Relaxed structures from a DFT study of the aqueous cleavage of the Ge-O bond of Ge(OH)3-OGe(OH)3 (a cluster model of GeO2) by F⁻; 3 further explicit waters

They can include metastable forms and fragments. Learned potentials proposed many of the starting structures.

The reactants' complex (1 F, 2 Ge, 12 H and 10 O atoms, charge -1, singlet), relaxed in B3LYP-D4 in a continuum of water:
25
pbc="F F F"
O 2.733 -2.124 0.073
Ge 1.611 -0.784 -0.219
O 2.423 0.658 0.377
O 1.248 -0.746 -1.962
O 0.11 -1.093 0.689
Ge -1.446 -0.216 0.638
O -1.154 1.432 0.025
O -2.597 -1.048 -0.403
O -2.127 -0.205 2.267
F 0.779 2.308 1.442
O -0.353 1.375 3.604
O -0.088 1.516 -2.498
O -1.178 -2.069 -2.484
H 2.47 -2.938 -0.387
H 1.786 1.315 0.805
H 0.828 0.123 -2.224
H -0.418 1.864 0.567
H -2.13 -1.449 -1.186
H -1.536 0.342 2.855
H 0.302 0.848 4.087
H 0.139 1.747 2.819
H 0.463 2.312 -2.551
H -0.517 1.557 -1.606
H -0.281 -1.696 -2.326
H -1.068 -3.029 -2.403

The products' complex (1 F, 2 Ge, 12 H and 10 O atoms, charge -1, singlet), relaxed in B3LYP-D4 in a continuum of water:
25
pbc="F F F"
O -2.715 0.185 3.463
Ge -1.65 0.265 2.04
O -0.042 0.57 2.706
O -1.751 -1.284 1.183
O -2.259 1.618 1.065
Ge 1.775 -0.75 -0.441
O 1.523 1.046 -0.461
O 1.87 -0.752 1.42
O 3.421 -1.466 -0.61
F 1.661 -0.673 -2.337
O 0.319 -1.835 -0.448
O -0.83 -0.109 -3.361
O -0.937 1.833 -1.301
H -3.652 0.287 3.228
H 0.672 0.05 2.231
H -0.979 -1.454 0.578
H 1.584 1.398 0.442
H 1.996 -1.642 1.78
H 3.631 -1.584 -1.55
H 0.004 -1.983 -1.353
H -0.894 2.748 -1.62
H 0.077 -0.377 -3.109
H -1.791 1.707 0.193
H -1.026 0.599 -2.71
H -0.01 1.603 -1.03

An intermediate (1 F, 2 Ge, 12 H and 10 O atoms, charge -1, singlet), relaxed in B3LYP-D4 in a continuum of water:
25
pbc="F F F"
O -2.483 -0.733 1.546
Ge -0.856 -0.046 1.422
O 0.085 -0.714 2.778
O -1.034 1.715 1.575
O -0.097 -0.467 -0.115
Ge 1.631 -1.006 -0.553
O 1.861 -1.829 1.049
O 0.982 -1.913 -1.968
O 2.165 0.716 -0.756
F 3.38 -1.552 -1.031
O 1.344 2.78 0.805
O -3.933 0.132 -0.593
O -1.696 0.319 -2.157
H -4.275 1.029 -0.461
H 0.844 -1.207 2.384
H -0.184 2.167 1.327
H 2.767 -2.166 1.131
H 1.72 -2.314 -2.453
H 3.101 0.744 -1.012
H 1.953 2.838 1.557
H 1.685 2.029 0.256
H -1.661 -0.358 -2.849
H -3.066 -0.411 0.808
H -3.177 0.236 -1.227
H -1.056 0.011 -1.464

An intermediate (1 F, 2 Ge, 12 H and 10 O atoms, charge -1, singlet), relaxed in B3LYP-D4 in a continuum of water:
25
pbc="F F F"
O -1.989 -0.898 1.071
Ge -1.235 -1.163 -0.439
O -2.093 -0.557 -1.875
O -0.828 -2.896 -0.645
O 0.395 -0.288 -0.53
Ge 1.009 1.333 -1.53
O 0.08 0.662 -2.925
O 0.222 2.456 -0.401
O 2.669 0.735 -1.199
F 1.628 2.74 -2.555
O -1.224 1.56 1.743
O 1.699 -0.76 1.658
O -0.427 -1.663 3.063
H -1.577 0.646 1.523
H -1.442 -0.085 -2.449
H -0.42 -3.073 -1.508
H 0.096 1.285 -3.67
H -0.278 2.03 0.342
H 3.314 1.358 -1.571
H -2.006 2.129 1.798
H -0.449 -2.629 3.132
H 0.98 -1.106 2.255
H 0.943 -0.446 0.317
H -1.071 -1.434 2.323
H 2.003 0.063 2.07
